Relaxed structures from a DFT study of Al vacancy in Al5W (P6322)

They can include metastable forms and reference structures, such as a clean host or a free molecule. Learned potentials proposed many of the starting structures, and made any amorphous part.

A periodic cell (Al179W36), relaxed in r2SCAN:
215
Lattice="7.3038 -12.6506 0 -7.3038 -12.6506 0 0 0 -17.6674" pbc="T T T"
Al -1.635 -16.865 -17.665
Al -4.047 -15.445 -17.664
Al -1.615 -14.069 -17.662
Al -4.073 -12.649 -17.663
Al 0.796 -12.65 -17.664
Al -1.614 -11.229 -17.663
Al -4.049 -9.852 -17.665
Al 0.819 -9.854 -17.664
W 0.004 -22.488 -15.459
Al -2.432 -21.081 -15.455
Al 0.001 -19.671 -15.455
W -2.43 -18.273 -15.455
W 2.44 -18.276 -15.464
Al -4.863 -16.868 -15.457
Al -2.427 -15.461 -15.453
Al 2.439 -15.464 -15.469
W -4.864 -14.056 -15.458
W 0.004 -14.055 -15.458
W 4.875 -14.054 -15.464
Al -7.299 -12.649 -15.458
Al 2.44 -12.648 -15.458
Al -4.863 -11.246 -15.454
Al 0 -11.25 -15.451
Al 4.874 -11.245 -15.459
W -2.431 -9.841 -15.457
W 2.437 -9.837 -15.461
Al -4.866 -8.433 -15.455
Al 0.003 -8.436 -15.455
Al -2.431 -7.029 -15.458
Al 2.44 -7.028 -15.456
W 0.006 -5.624 -15.462
Al -2.428 -4.221 -15.459
Al 0.005 -2.812 -15.461
Al 0.003 -16.867 -15.446
Al -2.426 -12.65 -15.444
Al -0.815 -23.88 -13.251
Al -0.791 -21.084 -13.252
Al 1.621 -19.666 -13.25
Al 1.641 -16.877 -13.254
Al 4.069 -15.452 -13.267
Al 1.626 -14.069 -13.264
Al 4.05 -9.857 -13.252
Al -0.788 -4.222 -13.251
Al -0.812 -1.42 -13.252
Al -3.243 -19.659 -13.243
Al -0.807 -18.265 -13.219
Al -3.221 -16.868 -13.245
Al -0.8 -15.456 -13.235
Al -5.681 -15.447 -13.249
Al -3.246 -14.071 -13.242
Al -5.656 -12.655 -13.245
Al -0.778 -12.678 -13.219
Al 4.075 -12.659 -13.248
Al -3.241 -11.239 -13.236
Al 1.623 -11.234 -13.247
Al -5.684 -9.857 -13.247
Al -0.815 -9.866 -13.245
Al -3.222 -8.441 -13.247
Al 1.648 -8.435 -13.247
Al -0.816 -7.017 -13.249
Al -3.254 -5.634 -13.247
Al 1.618 -5.639 -13.246
W 0.004 -19.7 -11.053
W 2.495 -15.463 -11.121
Al 0.005 -22.492 -11.04
Al -2.413 -18.267 -11.037
Al 2.43 -18.263 -11.044
Al -4.861 -16.868 -11.036
W -2.421 -15.465 -11.039
Al -4.858 -14.059 -11.037
Al 0.069 -14.123 -10.987
Al 4.871 -14.059 -11.047
Al -2.4 -12.68 -11.01
Al 2.434 -12.671 -11.034
W -4.864 -11.25 -11.041
W 0.008 -11.253 -11.034
W 4.874 -11.244 -11.046
Al -2.429 -9.851 -11.035
Al 2.437 -9.849 -11.038
Al -4.865 -8.436 -11.038
Al 0.006 -8.443 -11.033
Al 4.869 -8.438 -11.042
W -2.431 -7.034 -11.045
W 2.438 -7.029 -11.04
Al 0 -5.623 -11.04
Al -2.436 -4.22 -11.035
W 0.01 -2.811 -11.047
Al 0.001 -0.002 -11.037
Al 0.065 -16.811 -10.936
Al 3.107 -16.812 -8.854
Al 3.169 -14.126 -8.856
Al 0.789 -21.075 -8.833
Al -1.618 -19.671 -8.833
Al 3.244 -19.646 -8.84
Al -4.038 -18.287 -8.834
Al 0.8 -18.277 -8.833
Al -1.621 -16.88 -8.834
Al 5.667 -15.45 -8.843
Al -4.028 -15.447 -8.827
Al -1.505 -14.149 -8.812
Al 0.79 -12.752 -8.811
Al -4.054 -12.666 -8.833
Al 5.636 -12.665 -8.84
Al -1.606 -11.251 -8.824
Al 3.24 -11.256 -8.833
Al -6.481 -11.236 -8.834
Al -4.045 -9.859 -8.833
Al 0.822 -9.886 -8.826
Al 5.688 -9.863 -8.834
Al -1.644 -8.434 -8.831
Al 3.222 -8.44 -8.832
Al 0.813 -7.014 -8.833
Al -1.638 -5.627 -8.834
Al 0.789 -4.216 -8.834
Al 0.822 -1.424 -8.835
Al 4.827 -16.852 -6.657
Al 0.015 -16.783 -6.73
Al 2.341 -15.436 -6.679
W -0.002 -22.488 -6.626
Al 2.43 -21.078 -6.631
Al -0.006 -19.657 -6.63
W -2.455 -18.281 -6.613
W 2.425 -18.263 -6.628
Al -2.424 -15.461 -6.622
W -4.876 -14.056 -6.622
W 4.858 -14.053 -6.633
Al -2.436 -12.654 -6.632
Al 2.417 -12.661 -6.633
Al 7.293 -12.65 -6.633
Al -4.87 -11.246 -6.627
Al -0.003 -11.245 -6.62
Al 4.86 -11.248 -6.628
W -2.439 -9.831 -6.619
W 2.433 -9.835 -6.621
Al -0.002 -8.434 -6.63
Al 4.865 -8.436 -6.625
Al -2.442 -7.02 -6.629
Al 2.43 -7.025 -6.627
W -0.007 -5.621 -6.626
Al 2.431 -4.215 -6.628
Al -0.013 -2.812 -6.631
W -0.032 -14.005 -6.545
Al 1.611 -22.503 -4.42
Al -0.796 -21.072 -4.424
Al 1.61 -19.657 -4.421
Al -0.807 -18.265 -4.447
Al 4.045 -18.281 -4.425
Al -3.235 -16.863 -4.416
Al 1.623 -16.854 -4.432
Al -0.828 -15.451 -4.412
Al 4.017 -15.446 -4.448
Al -3.252 -14.069 -4.42
Al 1.61 -14.061 -4.403
Al 6.472 -14.072 -4.422
Al -5.669 -12.649 -4.418
Al -0.808 -12.636 -4.4
Al 4.067 -12.645 -4.42
Al -3.262 -11.228 -4.416
Al 1.608 -11.234 -4.419
Al 6.479 -11.225 -4.419
Al 4.046 -9.855 -4.415
Al -0.824 -9.847 -4.414
Al -3.233 -8.427 -4.417
Al 1.639 -8.43 -4.416
Al -0.828 -7.009 -4.422
Al 4.048 -7.01 -4.415
Al 1.609 -5.634 -4.419
Al -0.809 -4.209 -4.431
Al 1.605 -2.794 -4.42
Al -0.002 -22.486 -2.211
Al -2.433 -21.081 -2.211
Al 2.432 -21.08 -2.21
W -0.002 -19.675 -2.211
Al -2.429 -18.269 -2.211
Al 2.432 -18.266 -2.214
Al -0.001 -16.865 -2.22
Al 4.866 -16.86 -2.223
W -2.439 -15.459 -2.203
W 2.434 -15.458 -2.209
Al -4.871 -14.054 -2.208
Al -0.004 -14.054 -2.198
Al 4.865 -14.058 -2.216
Al -2.441 -12.647 -2.208
Al 2.434 -12.645 -2.209
Al 7.3 -12.649 -2.212
W -4.874 -11.241 -2.205
W -0.001 -11.239 -2.203
W 4.87 -11.242 -2.205
Al -2.437 -9.835 -2.206
Al 2.433 -9.836 -2.208
Al -0.001 -8.429 -2.209
W -2.436 -7.024 -2.209
W 2.434 -7.024 -2.207
Al -0.004 -5.618 -2.213
Al 2.434 -4.214 -2.212
W -0.003 -2.809 -2.21
Al 0.82 -23.877 0
Al -1.613 -22.503 0.002
Al 0.795 -21.079 0.001
Al -1.613 -19.661 0
Al -4.045 -18.285 -0.001
Al 0.82 -18.283 -0.002
Al 3.232 -16.867 -0.005
Al 0.82 -15.447 0
Al -6.482 -14.069 0
Al 3.255 -14.069 -0.003
Al 5.665 -12.651 -0.003
Al 3.257 -11.227 0
Al -1.639 -8.431 0.001
Al 3.23 -8.432 -0.001
Al -4.048 -7.011 -0.002
Al 0.823 -7.012 0.001
Al -1.614 -5.635 -0.003
Al 0.797 -4.216 -0.002
Al -1.614 -2.796 -0.003

A periodic cell (Al179W36), relaxed in r2SCAN:
215
Lattice="7.3038 -12.6506 0 -7.3038 -12.6506 0 0 0 -17.6674" pbc="T T T"
Al 0.802 -21.091 -17.662
Al -4.06 -15.45 -17.662
Al 3.256 -14.06 -17.661
Al 5.664 -12.645 -17.665
Al -6.48 -11.233 -17.665
Al 0.815 -1.422 -17.665
W 0.001 -22.49 -15.457
Al -2.429 -21.079 -15.472
Al 0.008 -19.661 -15.476
W -2.435 -18.272 -15.465
W 2.433 -18.274 -15.465
Al 0 -16.867 -15.52
Al 4.861 -16.865 -15.472
Al -2.424 -15.478 -15.476
Al 2.415 -15.463 -15.476
W -4.87 -14.057 -15.457
W 0.001 -14.057 -15.465
W 4.869 -14.055 -15.457
Al -2.433 -12.658 -15.472
Al 2.431 -12.648 -15.467
Al -4.867 -11.247 -15.46
Al 0.002 -11.248 -15.463
Al 4.869 -11.241 -15.46
W -2.431 -9.838 -15.454
W 2.431 -9.837 -15.454
Al -4.866 -8.432 -15.467
Al 0 -8.434 -15.462
Al -2.439 -7.028 -15.463
Al 2.436 -7.024 -15.463
W -0.001 -5.626 -15.454
Al 2.434 -4.221 -15.467
Al -0.004 -2.812 -15.46
Al 0 0 -15.46
Al -0.791 -21.075 -13.258
Al -3.252 -19.662 -13.254
Al 1.612 -19.662 -13.255
Al -0.814 -18.282 -13.262
Al 4.046 -18.286 -13.254
Al -3.227 -16.866 -13.255
Al 1.632 -16.865 -13.262
Al -0.819 -15.455 -13.262
Al 4.039 -15.448 -13.258
Al -3.249 -14.079 -13.258
Al 1.614 -14.073 -13.255
Al 6.481 -14.072 -13.25
Al -5.662 -12.652 -13.25
Al -0.795 -12.654 -13.254
Al 4.073 -12.649 -13.253
Al -3.253 -11.234 -13.254
Al 1.615 -11.23 -13.25
Al 6.483 -11.227 -13.25
Al -5.687 -9.854 -13.253
Al -0.818 -9.857 -13.252
Al 4.051 -9.85 -13.254
Al -3.23 -8.434 -13.25
Al 1.641 -8.43 -13.252
Al -0.824 -7.014 -13.252
Al 1.614 -5.637 -13.25
Al -0.799 -4.216 -13.254
Al 1.613 -2.798 -13.253
Al 0 -22.485 -11.042
Al -2.433 -21.082 -11.044
Al 2.433 -21.082 -11.041
W 0 -19.679 -11.042
Al -2.431 -18.271 -11.042
Al 2.43 -18.271 -11.042
Al -4.867 -16.867 -11.041
Al 0 -16.867 -11.042
Al 4.866 -16.867 -11.044
W -2.435 -15.461 -11.042
W 2.435 -15.461 -11.042
Al -4.866 -14.058 -11.042
Al 0 -14.061 -11.042
Al 4.865 -14.058 -11.042
Al -2.434 -12.653 -11.044
Al 2.433 -12.653 -11.041
W -4.868 -11.244 -11.042
W 0 -11.246 -11.042
W 4.868 -11.244 -11.042
Al -2.436 -9.84 -11.042
Al 2.435 -9.84 -11.042
Al 0 -8.434 -11.042
W -2.436 -7.028 -11.042
W 2.435 -7.027 -11.042
Al 0 -5.622 -11.042
W 0 -2.812 -11.042
Al 0 0 -11.042
Al 0.82 -23.878 -8.834
Al 0.79 -21.075 -8.827
Al -1.613 -19.662 -8.83
Al 3.252 -19.662 -8.831
Al -4.047 -18.286 -8.831
Al 0.814 -18.282 -8.822
Al -1.633 -16.865 -8.822
Al 3.227 -16.866 -8.83
Al 0.818 -15.455 -8.822
Al -4.04 -15.448 -8.827
Al -1.614 -14.073 -8.83
Al 3.249 -14.079 -8.826
Al 0.794 -12.654 -8.831
Al 5.661 -12.652 -8.834
Al -4.074 -12.649 -8.832
Al -1.615 -11.23 -8.834
Al 3.252 -11.234 -8.831
Al -4.052 -9.85 -8.831
Al 0.817 -9.857 -8.833
Al 5.687 -9.854 -8.832
Al -1.642 -8.43 -8.833
Al 3.229 -8.434 -8.834
Al 0.823 -7.014 -8.833
Al -1.615 -5.637 -8.834
Al 0.798 -4.216 -8.831
Al -1.614 -2.798 -8.832
Al 0.822 -1.422 -8.834
W -0.001 -22.49 -6.627
Al 2.429 -21.079 -6.613
Al -0.009 -19.66 -6.609
W -2.434 -18.273 -6.62
W 2.434 -18.272 -6.62
Al -4.862 -16.865 -6.613
Al 0 -16.867 -6.565
Al -2.415 -15.463 -6.609
Al 2.423 -15.478 -6.609
W -4.869 -14.055 -6.627
W -0.001 -14.057 -6.62
W 4.87 -14.057 -6.627
Al 2.432 -12.658 -6.613
Al -2.431 -12.648 -6.618
Al -4.87 -11.241 -6.625
Al -0.002 -11.248 -6.621
Al 4.866 -11.247 -6.625
W -2.432 -9.837 -6.631
W 2.43 -9.838 -6.631
Al 0 -8.434 -6.622
Al 4.865 -8.432 -6.618
Al -2.437 -7.024 -6.621
Al 2.438 -7.028 -6.621
W 0.001 -5.626 -6.631
Al -2.435 -4.221 -6.618
Al 0.003 -2.812 -6.625
Al 0 0 -6.625
Al 1.609 -22.495 -4.414
Al -0.803 -21.091 -4.423
Al -3.236 -19.647 -4.404
Al 1.602 -19.649 -4.402
Al 4.024 -18.279 -4.404
Al -3.21 -16.864 -4.402
Al 4.059 -15.45 -4.423
Al -5.679 -15.447 -4.414
Al -3.257 -14.06 -4.423
Al 1.608 -14.089 -4.402
Al -0.79 -12.676 -4.404
Al 4.069 -12.659 -4.413
Al -5.665 -12.645 -4.42
Al -3.255 -11.224 -4.419
Al 1.614 -11.233 -4.417
Al 6.479 -11.233 -4.42
Al -0.82 -9.86 -4.417
Al 4.044 -9.857 -4.419
Al -3.232 -8.432 -4.417
Al 1.645 -8.43 -4.417
Al -0.826 -7.01 -4.417
Al 1.617 -5.636 -4.417
Al -0.79 -4.219 -4.419
Al -0.815 -1.422 -4.42
Al -0.794 -18.246 -4.326
Al 1.59 -16.865 -4.325
Al -0.798 -15.491 -4.326
Al 0 -22.497 -2.209
W 0 -19.786 -2.209
Al -2.366 -18.233 -2.209
Al 2.365 -18.233 -2.209
W -2.528 -15.408 -2.209
W 2.528 -15.408 -2.208
Al -4.876 -14.053 -2.209
Al 0 -14.136 -2.209
Al 4.875 -14.052 -2.209
Al -2.435 -12.651 -2.21
Al 2.434 -12.651 -2.207
W 0 -11.253 -2.209
W -4.87 -11.245 -2.209
W 4.87 -11.245 -2.209
Al -2.435 -9.839 -2.209
Al 2.435 -9.839 -2.209
Al -4.87 -8.433 -2.207
Al 0 -8.434 -2.209
Al 4.869 -8.433 -2.21
W -2.442 -7.024 -2.209
W 2.441 -7.024 -2.209
Al 0 -5.622 -2.209
Al -2.435 -4.217 -2.21
Al 2.435 -4.217 -2.207
W 0 -2.81 -2.209
Al 0 0 -2.209
Al 0.793 -18.246 -0.091
Al -1.591 -16.865 -0.091
Al 0.797 -15.491 -0.092
Al -1.61 -22.495 -0.004
Al -1.602 -19.649 -0.015
Al 3.235 -19.647 -0.013
Al -4.025 -18.279 -0.013
Al 3.21 -16.864 -0.015
Al 5.678 -15.447 -0.004
Al -1.608 -14.089 -0.015
Al -4.069 -12.659 -0.004
Al 0.789 -12.676 -0.013
Al -1.614 -11.233 -0.001
Al 3.255 -11.224 0.002
Al -4.045 -9.857 0.002
Al 0.819 -9.86 0
Al -1.646 -8.43 0
Al 3.231 -8.432 -0.001
Al 0.825 -7.011 0
Al -1.618 -5.636 -0.001
Al 0.789 -4.219 0.002
